Relaxed structures: amorphous SiO2/HfO2 with an oxide layer of 50% Ba and 50% Gd

Each slab has the added oxide between SiO2 below and HfO2 above. Learned potentials melted, quenched and relaxed it. DFT then relaxed only its middle, for up to 12 steps.

A slab (Ba4Gd4Hf24O106Si24), relaxed in r2SCAN:
162
Lattice="10.5 0 0 0 10.5 0 0 0 30" pbc="T T F"
O 2.17 0.05 5.521
O 4.675 0.869 5.546
O 9.89 1.242 5.481
O 7.197 1.579 5.723
O 4.207 8.718 5.883
O 5.341 3.475 6.002
Si 0.76 0.581 6.174
Si 3.661 10.243 6.151
Si 5.706 1.906 6.266
O 4.379 6.017 6.26
O 2.787 3.875 6.363
Si 8.631 1.666 6.474
Si 4.265 4.461 6.715
Si 4.683 7.5 6.873
O 0.191 9.733 6.88
O 0.354 4.46 7.031
O 1.183 1.843 7.099
O 8.65 3.185 7.063
O 6.298 7.531 7.135
Si 1.56 3.396 7.31
O 8.454 5.859 7.438
O 8.646 0.603 7.716
Si 9.352 4.511 7.667
O 3.704 10.429 7.776
O 5.608 1.663 7.883
Si 7.62 7.162 8.022
O 8.622 8.437 8.019
Si 9.533 9.768 8.023
O 3.813 7.754 8.229
O 4.452 4.374 8.34
Si 4.726 0.668 8.806
O 2.054 3.38 8.856
O 9.582 4.357 9.263
Si 3.582 3.38 9.351
O 7.22 6.699 9.536
O 10.227 9.72 9.475
O 3.911 1.834 9.606
O 10.464 7.003 9.598
Si 3.385 7.753 9.785
O 2.028 8.616 9.928
O 5.455 10.447 10.028
Si 0.444 8.453 10.196
Si 10.153 5.534 10.273
O 3.153 6.273 10.337
O 4.498 8.328 10.77
O 3.473 3.877 10.893
O 1.011 5.11 11
Si 7.431 6.179 11.086
O 6.639 4.744 11.377
Si 2.567 5.195 11.357
O 9 5.756 11.358
Si 4.931 9.738 11.434
O 0.097 8.543 11.765
O 7.008 7.203 12.178
O 3.596 10.427 12.22
O 0.357 3.206 12.519
O 5.988 9.64 12.596
O 10.439 0.572 12.676
O 5.872 2.636 12.846
Si 6.746 3.979 12.8
O 2.862 5.062 12.917
Gd 3.716 2.906 13.014
Si 0.079 9.471 13.095
O 8.269 3.594 13.201
Si 0.598 1.846 13.444
O 3.639 8.03 13.438
Si 9.815 3.869 13.621
Si 3.143 9.542 13.586
O 1.537 9.388 13.787
Gd 5.769 7.613 13.883
Ba 7.501 0.46 14.027
O 2.102 1.769 13.959
O 6.238 4.976 14.034
O 9.45 9.122 14.133
O 10.077 5.132 14.524
O 10.041 2.42 14.601
Ba 2.04 6.425 14.989
O 3.719 10.142 14.996
O 4.196 3.662 15.132
Si 5.29 4.866 15.404
O 6.761 8.707 15.419
O 4.602 6.291 15.502
Ba 8.78 8.205 16.32
Ba 8.668 3.543 16.458
O 7.646 1.14 16.554
O 6.242 4.502 16.678
Gd 3.092 2.681 16.814
O 2.089 8.317 16.939
Hf 3.249 9.923 16.891
O 1.76 0.828 16.998
O 1.595 4.298 17.182
O 4.638 0.965 17.304
Hf 6.533 0.884 18.038
O 4.448 3.381 18.482
O 7.471 6.313 18.471
O 4.557 9.126 18.455
O 7.277 9.477 18.471
O 9.954 9.747 18.533
O 9.931 2.682 18.615
O 7.141 2.776 18.631
Hf 0.644 0.907 18.733
O 10.273 6.03 18.676
O 4.873 6.242 18.712
Hf 6.139 4.575 18.75
Gd 0.947 8.026 18.794
Hf 0.828 4.25 18.967
Hf 6.189 7.86 18.979
O 1.973 2.385 19.269
O 2.065 10.117 19.297
O 7.591 0.877 20.131
O 2.402 4.716 20.11
Hf 8.575 2.675 20.2
Hf 3.665 2.838 20.201
Hf 8.823 6.194 20.163
O 2.521 7.768 20.238
Hf 3.686 9.556 20.216
Hf 8.688 9.662 20.165
O 7.606 4.521 20.282
Hf 3.685 6.194 20.299
O 7.602 7.905 20.439
O 10.136 0.916 20.624
O 4.489 0.965 20.552
O 4.947 4.447 20.711
O 10.08 4.372 20.698
O 5.013 7.951 20.716
O 10.077 7.953 20.669
O 3.697 2.679 22.323
O 8.948 2.672 22.319
O 3.689 6.188 22.327
O 8.941 6.182 22.32
O 3.687 9.686 22.324
O 8.938 9.683 22.317
O 0.975 2.68 22.511
O 6.224 2.681 22.511
O 0.968 6.182 22.518
O 6.216 6.183 22.521
O 0.966 9.683 22.518
O 6.215 9.681 22.519
Hf 5.103 0.933 22.806
Hf 10.353 0.932 22.803
Hf 5.107 4.43 22.808
Hf 10.359 4.428 22.802
Hf 5.101 7.934 22.812
Hf 10.352 7.933 22.804
Hf 2.44 2.68 23.905
Hf 7.692 2.677 23.902
Hf 2.438 6.182 23.909
Hf 7.691 6.18 23.904
Hf 2.436 9.683 23.908
Hf 7.689 9.681 23.904
O 1.289 0.936 24.333
O 3.731 0.933 24.28
O 6.541 0.934 24.332
O 8.982 0.927 24.277
O 1.295 4.43 24.331
O 3.735 4.431 24.276
O 6.547 4.428 24.332
O 8.986 4.427 24.27
O 1.289 7.933 24.331
O 3.73 7.938 24.284
O 6.542 7.931 24.334
O 8.982 7.932 24.275

A slab (Ba4Gd4Hf24O106Si24), relaxed in r2SCAN:
162
Lattice="10.5 0 0 0 10.5 0 0 0 30" pbc="T T F"
O 2.688 8.373 5.448
O 8.114 7.74 5.545
O 5.634 8.903 5.488
O 8.917 5.226 5.78
O 0.233 7.231 5.769
O 9.83 2.774 5.992
O 2.514 5.866 6.118
Si 4.132 8.754 6.15
O 7.098 3.295 6.196
Si 9.237 6.753 6.208
O 1.936 1.716 6.268
Si 1.753 7.309 6.295
Si 7.04 8.724 6.292
O 4.945 4.82 6.438
O 4.581 2.198 6.457
Si 8.638 3.799 6.493
O 7.721 10.191 6.511
Si 0.407 1.832 6.82
O 3.812 10.216 6.758
O 10.269 0.332 6.864
Si 5.612 3.394 6.862
Si 3.354 1.25 6.969
Si 3.883 5.871 7.013
O 4.424 7.41 7.038
Si 8.854 0.055 7.623
O 9.16 6.843 7.831
O 6.888 8.104 7.813
O 1.863 7.658 7.915
O 8.757 3.938 8.12
O 0.353 2.418 8.358
O 3.043 1.366 8.537
O 8.46 1.379 8.473
O 5.71 3.415 8.466
O 3.432 5.638 8.568
Si 8.254 7.881 8.685
O 9.001 9.326 8.668
Si 9.342 2.672 8.951
Si 2.546 6.866 9.193
Si 5.052 3.416 9.948
O 3.507 7.973 9.924
Si 3.365 1.782 10.038
O 3.397 3.435 10.054
O 1.515 6.156 10.184
O 7.899 7.542 10.207
O 5.034 1.763 10.363
O 9.475 2.925 10.492
O 5.665 4.431 11.039
O 2.392 1.107 11.101
Gd 0.399 4.555 11.27
O 10.175 7.86 11.416
Ba 6.982 10.388 11.437
Si 8.769 7.03 11.516
Si 3.815 8.114 11.51
O 8.969 5.483 11.612
O 4.543 6.705 11.958
O 4.767 9.318 11.955
Si 5.139 5.28 12.344
O 2.363 8.26 12.267
Si 0.863 7.685 12.54
Si 2.047 1.688 12.605
O 1.229 3.029 12.609
O 7.869 7.617 12.771
O 0.981 6.155 13.058
O 4.013 4.485 13.181
O 3.52 1.867 13.317
O 6.399 5.475 13.395
O 1.425 0.47 13.464
O 0.224 8.667 13.683
O 7.037 0.293 13.938
Si 7.085 6.865 13.985
Si 3.94 3.187 14.22
Si 0.439 10.077 14.379
Ba 4.561 10.047 14.524
O 9.614 0.515 14.595
O 6.087 7.89 14.711
O 5.354 2.801 14.833
Gd 1.859 5.653 15.044
Si 8.069 0.278 15.166
O 2.76 3.582 15.223
O 7.914 6.319 15.297
Gd 7.2 3.835 15.403
O 9.336 3.825 15.459
O 1.165 9.895 15.815
O 0.257 7.035 15.939
O 8.196 9.367 15.949
O 2.874 7.431 16.008
O 7.679 1.48 16.259
Ba 0.665 2.203 16.349
Hf 7.094 7.9 16.628
Gd 9.54 5.504 16.846
O 1.079 4.636 16.993
O 5.721 6.263 17.042
Hf 1.1 8.356 17.139
O 5.497 9.001 17.126
Hf 4.197 7.523 17.451
O 7.264 3.96 17.656
O 8.153 6.88 18.167
Hf 7.528 1.788 18.279
O 2.756 8.965 18.288
O 9.41 2.446 18.517
O 0.2 9.611 18.475
O 3.086 6.221 18.573
O 0.362 6.641 18.626
O 2.613 3.056 18.709
O 7.84 10.36 18.689
Hf 1.66 4.836 18.86
Hf 6.699 5.475 18.856
O 5.666 1.909 19.171
O 5.494 7.241 19.388
O 5.21 4.624 19.882
Hf 4.045 2.798 20.032
Hf 1.789 9.656 20.003
Ba 5.518 9.833 19.999
Hf 9.302 9.933 20.045
O 0.133 4.489 20.124
Hf 9.553 6.681 20.171
Hf 4.043 6.334 20.336
O 0.479 0.797 20.38
Hf 10.059 2.539 20.365
O 8.057 5.232 20.382
O 3.156 1.023 20.624
O 0.309 8.432 20.619
O 8.386 1.321 20.694
O 2.849 4.679 20.733
O 3.065 8.177 20.745
O 8.252 8.251 20.659
O 9.474 2.946 22.327
O 4.223 2.954 22.325
O 4.229 6.446 22.325
O 9.478 6.449 22.324
O 4.228 9.944 22.328
O 9.477 9.946 22.327
O 1.698 2.947 22.522
O 6.948 2.948 22.521
O 1.704 6.449 22.517
O 6.953 6.449 22.524
O 1.701 9.948 22.522
O 6.951 9.947 22.518
Hf 2.814 1.198 22.811
Hf 8.065 1.198 22.811
Hf 2.817 4.699 22.809
Hf 8.065 4.698 22.81
Hf 2.82 8.199 22.811
Hf 8.069 8.198 22.812
Hf 0.228 2.946 23.911
Hf 5.477 2.948 23.908
Hf 0.235 6.447 23.906
Hf 5.482 6.447 23.911
Hf 0.232 9.945 23.91
Hf 5.485 9.946 23.909
O 1.378 1.196 24.338
O 4.188 1.203 24.28
O 6.628 1.196 24.334
O 9.437 1.198 24.284
O 1.378 4.698 24.332
O 4.185 4.701 24.285
O 6.627 4.696 24.335
O 9.438 4.701 24.281
O 1.385 8.196 24.334
O 4.193 8.197 24.285
O 6.634 8.199 24.336
O 9.444 8.199 24.284

A slab (Ba4Gd4Hf24O106Si24), relaxed in r2SCAN:
162
Lattice="10.5 0 0 0 10.5 0 0 0 30" pbc="T T F"
O 8.064 9.692 5.35
O 6.904 7.275 5.591
O 8.141 2.042 5.791
O 1.685 6.778 5.861
O 9.667 7.594 5.865
O 1.143 9.414 5.855
O 4.306 6.373 5.987
Si 8.178 8.204 6.055
O 1.596 1.596 6.169
O 2.412 4.269 6.229
Si 8.206 0.493 6.345
Si 0.683 7.931 6.389
O 10.346 3.455 6.543
Si 2.838 5.842 6.514
Si 5.647 7.048 6.643
Si 0.858 0.258 6.737
Si 1.409 3.101 6.802
O 9.749 0.4 6.859
Si 8.802 3.103 6.868
O 8.108 4.556 7.043
O 6.993 0.261 7.439
O 5.395 8.51 7.373
O 7.948 8.412 7.676
O 6.148 6.028 7.791
O 0.767 7.976 8.019
O 2.857 6.079 8.108
Si 6.639 9.309 8.108
O 8.52 2.298 8.264
O 1.36 10.481 8.259
O 1.627 2.932 8.389
Si 7.375 5.182 8.36
O 8.556 6.063 9.057
Si 0.899 9.18 9.11
O 6.852 3.969 9.294
Si 2.222 6.681 9.503
Si 8.13 2.994 9.71
O 0.836 5.747 9.66
O 6.37 9.357 9.658
Si 2.183 2.694 9.869
O 2.09 8.317 9.864
Si 9.749 5.61 10.083
O 10.132 9.185 10.123
O 3.454 3.587 10.234
O 9.351 3.995 10.272
O 3.359 6.348 10.578
O 7.646 1.854 10.727
O 1.626 1.637 10.831
Si 6.454 9.029 11.228
O 9.649 6.697 11.282
Si 9.638 8.333 11.476
O 5.435 7.835 11.634
O 8.005 8.679 11.635
O 5.337 2.579 11.726
Si 4.177 3.743 11.754
Si 6.564 1.558 11.93
Si 4.212 6.711 11.915
O 6.118 10.472 11.934
O 4.928 5.194 12.07
O 10.463 8.72 12.787
O 3.106 3.509 12.892
O 3.269 7.171 13.108
O 7.326 1.77 13.315
Ba 2.087 1.287 13.543
O 9.271 3.565 13.901
Si 8.318 2.424 14.426
Gd 1.422 7.57 14.408
Ba 8.106 9.198 14.369
O 4.417 1.593 14.532
O 9.213 1.087 14.916
Ba 4.764 4.127 14.992
O 10.117 6.653 15.016
Gd 0.143 4.507 15.376
O 2.185 5.497 15.429
O 7.406 2.854 15.712
Si 4.8 0.774 15.845
O 0.825 2.399 15.799
O 6.365 0.181 15.916
O 7.253 7.624 15.869
O 0.795 10.337 16.001
Si 10.362 1.165 16.13
O 3.655 10.157 16.138
O 2.57 7.773 16.454
Si 2.739 6.153 16.844
O 4.295 5.712 16.98
Gd 8.841 6.841 17.02
O 5.043 1.839 17.105
Hf 7.177 1.591 17.292
O 9.761 4.828 17.309
Ba 5.448 8.372 17.438
Hf 2.107 9.551 17.44
O 9.369 1.344 17.471
O 10.398 8.351 17.476
O 1.858 5.744 18.142
O 3.464 0.025 18.732
O 7.117 6.63 18.686
O 6.517 0.209 18.767
O 6.715 2.914 18.778
O 1.273 3.123 19.042
O 0.814 10.465 18.978
O 3.976 3.273 19.092
Hf 0.252 4.905 19.098
Gd 5.213 5.133 19.082
O 2.096 8.291 19.072
Hf 4.775 1.513 19.274
O 4.47 7.085 19.372
Hf 0.005 8.452 19.424
Hf 10.396 1.724 19.502
O 9.655 6.591 19.697
O 9.337 3.594 19.804
O 8.661 8.948 19.991
O 8.691 1.276 20.48
Hf 7.712 6.989 20.491
Hf 7.616 3.13 20.609
Hf 2.623 3.444 20.647
Hf 3.001 7.098 20.608
Hf 2.439 10.217 20.622
Hf 7.312 10.281 20.612
O 3.512 1.499 20.841
O 6.818 5.047 20.884
O 3.736 5.106 20.852
O 6.186 1.584 21.028
O 1.13 4.998 20.968
O 0.985 1.523 21.118
O 6.46 8.502 21.078
O 0.979 8.675 21.171
O 3.672 8.825 21.195
O 2.25 3.33 22.721
O 7.505 3.327 22.729
O 2.254 6.826 22.72
O 7.505 6.82 22.725
O 2.25 10.323 22.72
O 7.499 10.329 22.727
O 4.975 3.326 22.914
O 10.226 3.33 22.925
O 4.978 6.826 22.922
O 10.226 6.83 22.917
O 4.974 10.329 22.922
O 10.219 10.326 22.912
Hf 0.835 1.576 23.201
Hf 6.09 1.578 23.212
Hf 0.841 5.08 23.206
Hf 6.092 5.075 23.208
Hf 0.839 8.58 23.202
Hf 6.088 8.577 23.209
Hf 3.502 3.326 24.305
Hf 8.753 3.327 24.315
Hf 3.502 6.825 24.308
Hf 8.755 6.826 24.31
Hf 3.499 10.326 24.307
Hf 8.753 10.325 24.309
O 2.203 1.576 24.673
O 4.644 1.581 24.733
O 7.456 1.58 24.688
O 9.898 1.572 24.729
O 2.204 5.081 24.683
O 4.646 5.072 24.728
O 7.456 5.076 24.687
O 9.9 5.081 24.733
O 2.206 8.578 24.677
O 4.648 8.575 24.733
O 7.459 8.576 24.679
O 9.901 8.579 24.73

A slab (Ba4Gd4Hf24O106Si24), relaxed in r2SCAN:
162
Lattice="10.5 0 0 0 10.5 0 0 0 30" pbc="T T F"
O 3.106 8.949 5.413
O 0.48 10.253 5.442
O 5.95 8.423 5.564
O 4.925 0.256 5.894
O 8.492 9.428 6.001
O 8.967 1.576 6.142
Si 4.584 9.181 6.091
Si 1.683 9.349 6.136
O 7.892 6.78 6.239
Si 9.61 0.079 6.32
Si 7.364 8.308 6.408
O 0.907 7.991 6.529
O 6.48 2.259 6.657
O 8.209 4.13 6.832
O 10.202 5.732 6.952
Si 5.309 1.259 7.098
Si 8.014 2.541 7.064
Si 8.597 5.654 7.183
O 2.145 10.183 7.448
O 3.987 2.076 7.466
Si 0.682 6.831 7.608
O 4.511 8.769 7.685
O 10.131 0.107 7.878
O 2.105 6.207 7.979
O 7.072 8.589 7.992
Ba 5.536 5.8 8.35
Si 1.116 0.447 8.441
O 5.833 0.377 8.36
O 1.533 2.036 8.426
O 8.243 2.182 8.636
Si 5.747 9.278 8.63
Si 3.064 2.583 8.664
O 3.358 4.165 8.732
O 8.265 6.064 8.733
O 0.012 7.313 9.012
Si 2.675 5.5 9.299
Si 9.197 6.833 9.842
O 3.786 6.404 9.936
O 1.292 10.48 9.98
O 8.392 0.117 10.129
O 3.864 2.162 10.055
O 5.507 8.867 10.117
Si 7.978 1.669 10.175
O 1.465 4.938 10.232
O 5.697 4.305 10.278
O 8.195 7.944 10.359
O 6.416 1.789 10.592
Si 5.205 2.89 10.786
O 9.594 5.772 10.955
Si 8.491 9.354 11.146
O 8.871 2.444 11.288
O 10.089 9.128 11.44
Si 0.535 5.271 11.521
Si 1.053 9.817 11.47
O 2.277 8.732 11.687
Ba 5.548 6.789 11.904
O 7.389 9.459 12.269
Ba 4.865 10.443 12.257
O 4.864 2.753 12.37
O 0.196 3.973 12.406
O 1.208 6.407 12.384
O 1.093 0.399 12.684
Si 9.36 3.073 12.719
Si 2.151 7.607 12.938
O 8.214 3.936 13.426
O 7.539 6.498 13.488
O 3.517 6.952 13.468
O 9.942 2.012 13.794
Si 4.821 3.371 13.907
Si 0.098 0.501 14.041
O 5.765 4.742 13.982
O 1.316 8.45 13.998
O 3.384 4.057 14.141
O 9.439 9.969 14.095
O 5.373 9.192 14.23
Si 7.391 5.104 14.286
Gd 7.82 8.571 14.319
O 5.325 2.261 14.93
Ba 1.147 3.436 15.449
Hf 3.718 5.739 15.379
O 0.902 0.593 15.469
O 9.466 7.444 15.537
O 1.853 6.152 15.734
O 7.642 5.099 15.848
Hf 0.827 7.857 15.801
Hf 4.996 9.048 16.124
O 3.028 1.644 16.231
O 4.728 7.122 16.261
O 6.984 8.98 16.29
O 2.77 9.369 16.251
Si 2.171 0.345 16.573
O 3.951 4.303 16.848
Hf 4.947 2.105 16.994
O 10.244 4.062 17.307
O 0.163 8.869 17.364
O 5.062 0.136 17.502
Gd 8.421 7.992 17.537
O 6.701 2.558 17.645
Gd 7.866 4.294 17.881
O 1.843 0.491 18.228
O 9.424 0.86 18.583
O 9.382 6.206 18.644
O 2.225 5.886 18.698
O 5.713 5.228 18.835
O 4.066 2.486 18.888
Hf 3.786 4.501 18.868
Hf 0.373 4.658 19.018
O 6.52 8.129 18.976
Hf 0.17 9.901 19.031
O 8.991 8.858 19.526
O 1.891 3.454 19.637
O 9.229 3.598 19.733
Gd 5.718 10.13 19.67
Hf 2.49 1.58 20.032
O 4.151 8.151 20.065
Hf 5.79 6.741 20.151
O 0.908 8.374 20.19
Hf 9.104 1.721 20.274
Hf 2.471 7.151 20.31
Hf 9.463 7.167 20.401
O 0.566 0.793 20.647
O 3.934 0.463 20.726
O 7.506 0.63 20.721
O 3.968 5.628 20.715
O 0.544 5.864 20.78
O 7.651 6.184 20.776
O 2.316 1.817 22.389
O 5.817 1.817 22.393
O 9.317 1.818 22.393
O 2.318 7.069 22.398
O 5.817 7.065 22.396
O 9.321 7.069 22.395
O 2.321 4.542 22.588
O 5.819 4.538 22.589
O 9.32 4.542 22.593
O 2.32 9.79 22.591
O 5.821 9.789 22.587
O 9.319 9.79 22.589
Hf 0.569 0.405 22.874
Hf 4.071 0.403 22.873
Hf 7.571 0.405 22.876
Hf 0.57 5.657 22.88
Hf 4.071 5.656 22.878
Hf 7.57 5.654 22.878
Hf 2.32 3.067 23.975
Hf 5.819 3.067 23.979
Hf 9.32 3.067 23.979
Hf 2.319 8.319 23.983
Hf 5.819 8.318 23.979
Hf 9.319 8.318 23.98
O 0.569 1.772 24.346
O 4.069 1.771 24.344
O 7.57 1.771 24.35
O 7.57 7.022 24.349
O 0.572 4.212 24.403
O 4.069 4.213 24.403
O 7.568 4.212 24.405
O 0.569 7.023 24.354
O 4.071 7.022 24.351
O 0.569 9.466 24.402
O 4.071 9.464 24.404
O 7.568 9.463 24.404

A slab (Ba4Gd4Hf24O106Si24), relaxed in r2SCAN:
162
Lattice="10.5 0 0 0 10.5 0 0 0 30" pbc="T T F"
O 5.563 3.87 5.477
O 8.309 4.967 5.491
O 2.836 3.386 5.711
O 0.028 6.51 5.75
O 0.514 9.245 5.866
O 0.252 3.848 5.974
O 1.137 1.319 6.169
Si 7.028 4.199 6.179
Si 9.777 5.136 6.213
O 6.629 0.207 6.371
O 9.182 0.542 6.39
O 7.637 2.713 6.387
Si 1.472 2.885 6.447
Si 4.324 3.213 6.353
O 4.456 1.588 6.482
O 4.326 9.26 6.53
Si 0.607 7.782 6.581
Si 0.201 0.11 6.702
Si 5.103 0.162 6.923
Si 7.81 1.194 6.887
O 2.194 7.564 6.899
O 6.644 5.121 7.474
Si 3.623 8.075 7.469
O 4.559 6.758 7.683
O 4.365 4.037 7.775
O 9.522 5.233 7.8
O 10.154 7.907 7.904
O 1.792 2.909 8.039
Si 5.218 5.362 8.242
O 0.399 10.289 8.323
O 5.194 0.178 8.531
O 7.838 1.337 8.489
O 3.38 8.829 8.895
Si 10.381 8.952 9.136
O 1.929 5.557 9.152
Si 1.637 3.921 9.336
Si 9.283 4.735 9.323
O 8.036 3.749 9.575
Si 4.611 9.611 9.645
O 0.086 3.888 9.77
O 5.374 5.573 9.829
Si 7.884 2.109 9.897
O 1.06 8.14 9.964
O 5.517 8.316 10.17
O 9.165 9.244 10.155
O 9.17 6.019 10.345
Si 1.829 6.74 10.292
O 9.287 1.624 10.59
O 2.512 3.44 10.607
O 6.602 1.934 10.782
Si 5.004 6.874 10.785
O 3.336 6.992 10.842
O 4.063 10.381 10.927
O 0.992 6.181 11.594
Si 9.871 6.334 11.786
Si 9.047 9.271 11.787
Si 9.853 1.585 12.102
O 0.896 2.088 12.217
Si 2.27 2.941 12.156
Ba 6.049 3.718 12.235
O 5.447 6.456 12.247
O 9.611 7.846 12.308
O 7.54 9.44 12.341
O 3.56 1.966 12.434
O 9.981 10.438 12.438
Si 3.963 0.391 12.46
O 9.3 5.346 12.907
O 8.858 2.308 13.097
O 5.449 0.422 13.155
O 2.387 4.092 13.261
O 2.99 9.968 13.323
Ba 3.395 7.457 13.501
Si 6.632 9.849 13.616
O 5.809 8.69 14.415
Si 8.862 5.118 14.468
O 7.431 4.333 14.551
O 7.337 0.222 14.804
Ba 1.002 9.821 14.963
Gd 8.352 2.212 15.225
O 9.964 4.283 15.301
Gd 1.7 4.409 15.324
O 1.981 6.536 15.322
O 8.662 6.531 15.273
O 10.45 1.46 15.604
Ba 6.062 6.271 15.84
Gd 5.267 10.457 15.971
O 3.615 1.247 16.412
O 3.677 4.645 16.407
O 3.571 8.934 16.657
O 6.119 2.403 16.845
O 0.114 8.195 16.872
Hf 9.434 6.661 17.157
O 8.82 2.654 17.408
Hf 4.149 2.919 17.358
Gd 2.672 6.933 17.369
O 7.574 7.779 17.409
Hf 0.168 1.774 17.523
O 1.759 3.095 17.667
O 1.363 0.171 17.838
O 0.832 5.59 17.982
O 8.296 5.171 18.168
O 5.446 10.083 18.185
O 9.356 0.18 18.281
Hf 3.2 10.076 18.328
Hf 7.237 3.35 18.369
O 5.446 4.346 18.361
O 4.848 7.079 18.551
Hf 0.176 9.096 18.721
Hf 6.45 8.373 18.873
O 2.066 8.468 18.888
O 4.07 1.771 19.043
O 9.522 7.425 19.161
Hf 1.333 4.215 19.361
O 10.494 2.347 19.6
O 7.203 1.84 19.699
Hf 5.194 5.58 19.896
Hf 5.418 0.693 20.04
Hf 9.09 1.008 20.071
O 3.237 4.752 20.059
Hf 8.597 5.902 20.069
O 6.818 6.95 20.186
O 3.861 9.897 20.27
O 6.99 4.472 20.401
O 6.931 9.766 20.364
O 10.273 4.784 20.451
O 10.276 9.902 20.507
O 1.673 0.569 22.074
O 5.178 0.567 22.073
O 8.677 0.571 22.075
O 1.682 5.819 22.087
O 5.181 5.819 22.087
O 8.684 5.824 22.094
O 1.677 3.293 22.279
O 5.18 3.292 22.276
O 8.68 3.296 22.282
O 1.682 8.54 22.271
O 5.18 8.537 22.272
O 8.681 8.542 22.28
Hf 3.43 4.407 22.568
Hf 6.929 4.41 22.573
Hf 10.43 4.41 22.575
Hf 3.431 9.656 22.554
Hf 6.929 9.655 22.558
Hf 10.432 9.658 22.556
Hf 1.677 1.817 23.662
Hf 5.178 1.817 23.661
Hf 8.677 1.818 23.663
Hf 1.683 7.073 23.669
Hf 5.181 7.071 23.67
Hf 8.683 7.074 23.676
O 3.428 0.524 24.026
O 6.926 0.523 24.03
O 10.425 0.523 24.031
O 3.433 5.776 24.042
O 6.931 5.776 24.048
O 3.428 2.965 24.091
O 6.926 2.965 24.095
O 10.428 2.964 24.097
O 10.438 5.777 24.051
O 3.431 8.221 24.09
O 6.929 8.219 24.091
O 10.435 8.22 24.09

A slab (Ba4Gd4Hf24O106Si24), relaxed in r2SCAN:
162
Lattice="10.5 0 0 0 10.5 0 0 0 30" pbc="T T F"
O 8.124 0.929 5.45
O 7.974 6.078 5.594
O 0.269 1.223 5.722
O 9.106 3.44 5.65
O 7.489 8.835 5.667
O 5.513 0.102 5.763
Si 9.298 1.867 6.088
Si 7.098 10.354 6.112
O 2.879 0.58 6.262
Si 7.268 7.373 6.347
O 4.642 2.486 6.355
Si 8.251 4.642 6.372
O 5.643 7.14 6.387
O 1.047 9.253 6.526
Si 1.318 0.357 6.642
Si 4.408 0.924 6.646
O 6.774 4.021 6.572
O 4.247 4.987 6.609
O 2.831 7.26 6.706
Si 5.257 3.793 7.041
Si 4.265 6.544 7.029
Si 1.547 7.996 7.433
O 7.22 0.104 7.723
O 9.171 1.807 7.708
O 0.276 7.023 7.715
O 9.016 5.047 7.761
O 8.074 7.434 7.781
O 4.71 0.629 8.236
O 1.049 0.831 8.179
Si 9.333 6.546 8.335
O 5.75 8.758 8.54
O 5.366 3.629 8.653
O 4.401 6.579 8.651
O 2.059 8.61 8.84
Si 6.03 10.327 8.777
Si 10.263 1.562 8.86
O 2.837 3.448 9.213
O 0.226 2.968 9.538
Si 5.21 7.626 9.564
Si 4.343 3.488 9.863
O 9.148 6.603 9.936
O 9.929 0.526 10.078
Si 1.557 3.574 10.204
O 6.397 6.774 10.208
O 6.328 0.3 10.292
Si 2.529 8.636 10.386
O 4.126 8.399 10.536
O 4.732 2.205 10.731
O 1.214 5.08 10.713
Si 7.867 7.181 10.826
O 4.378 4.69 10.945
O 1.915 10.057 10.909
O 7.874 8.715 11.088
Si 0.359 10.438 11.268
Si 6.063 1.522 11.358
O 1.881 7.503 11.396
O 1.994 2.822 11.565
O 7.369 2.293 11.793
Si 1.617 6.001 11.979
O 10.266 9.175 12.041
O 7.915 6.257 12.192
O 0.367 1.068 12.454
Si 4.325 4.778 12.559
O 5.444 0.935 12.833
Si 1.6 2.018 12.903
O 2.842 5.408 12.872
O 5.394 5.839 13.021
O 0.455 6.242 13.1
Ba 8.95 3.947 13.17
Ba 7.777 9.913 13.155
O 2.899 1.173 13.378
O 4.441 3.364 13.361
Si 6.869 6.39 13.479
Hf 0.561 8.216 13.556
Si 4.386 1.781 13.753
O 6.667 7.88 14.02
O 1.02 2.971 14.053
O 2.298 8.417 14.36
O 7.473 5.385 14.568
O 9.835 8.93 14.852
O 4.484 1.474 15.342
O 1.151 0.476 15.622
Gd 3.07 9.929 15.728
Hf 0.489 2.372 15.942
O 9.509 3.633 15.86
Ba 2.529 5.966 15.88
O 4.612 4.926 16.262
Ba 6.474 6.87 16.478
Hf 10.181 9.818 16.657
O 9.635 1.239 16.988
O 1.926 3.202 17.042
O 4.567 8.819 16.962
Gd 4.566 3.056 17.136
O 1.401 8.756 17.16
O 8.587 8.708 17.265
Gd 8.449 3.522 17.822
O 6.438 2.63 18.159
O 7.25 5.32 18.429
O 3.101 0.007 18.598
O 2.886 5.401 18.555
O 10.4 4.67 18.73
O 6.672 10.344 18.66
Hf 4.935 9.332 18.801
O 10.244 9.898 18.913
Hf 1.739 3.809 18.954
Hf 1.664 8.983 19.118
Hf 8.15 9.017 19.124
O 3.629 2.779 19.33
O 6.321 7.89 19.315
O 8.834 2.223 19.662
O 3.52 8.12 19.674
Gd 6.745 1.528 20.048
O 1.215 2.149 20.001
O 1.13 7.295 19.965
O 8.722 7.315 20.015
Hf 6.884 6.09 20.134
Hf 10.124 0.937 20.296
Hf 3.077 1.156 20.277
Hf 10.15 5.928 20.282
Hf 3.151 6.275 20.28
O 4.835 0.12 20.64
O 4.973 5.433 20.692
O 1.548 4.928 20.806
O 1.513 10.249 20.783
O 8.425 10.307 20.776
O 8.439 4.931 20.858
O 3.196 1.041 22.409
O 6.696 1.042 22.411
O 10.196 1.034 22.413
O 3.197 6.293 22.414
O 6.695 6.294 22.416
O 10.2 6.284 22.416
O 3.197 3.766 22.61
O 6.7 3.768 22.604
O 10.198 3.758 22.607
O 3.197 9.015 22.611
O 6.696 9.015 22.61
O 10.197 9.008 22.598
Hf 1.447 4.88 22.899
Hf 4.948 4.884 22.895
Hf 8.45 4.882 22.898
Hf 1.446 10.128 22.891
Hf 4.946 10.132 22.897
Hf 8.447 10.131 22.892
Hf 3.196 2.293 23.995
Hf 6.697 2.297 23.994
Hf 10.196 2.291 23.998
Hf 3.196 7.544 24
Hf 6.696 7.547 24.001
Hf 10.197 7.546 23.996
O 1.445 0.999 24.363
O 4.944 1.004 24.366
O 8.445 1.001 24.364
O 1.445 3.44 24.427
O 4.949 3.444 24.419
O 8.447 3.443 24.424
O 1.449 6.251 24.37
O 4.945 6.253 24.369
O 8.447 6.253 24.369
O 1.442 8.693 24.422
O 4.947 8.695 24.428
O 8.45 8.695 24.421
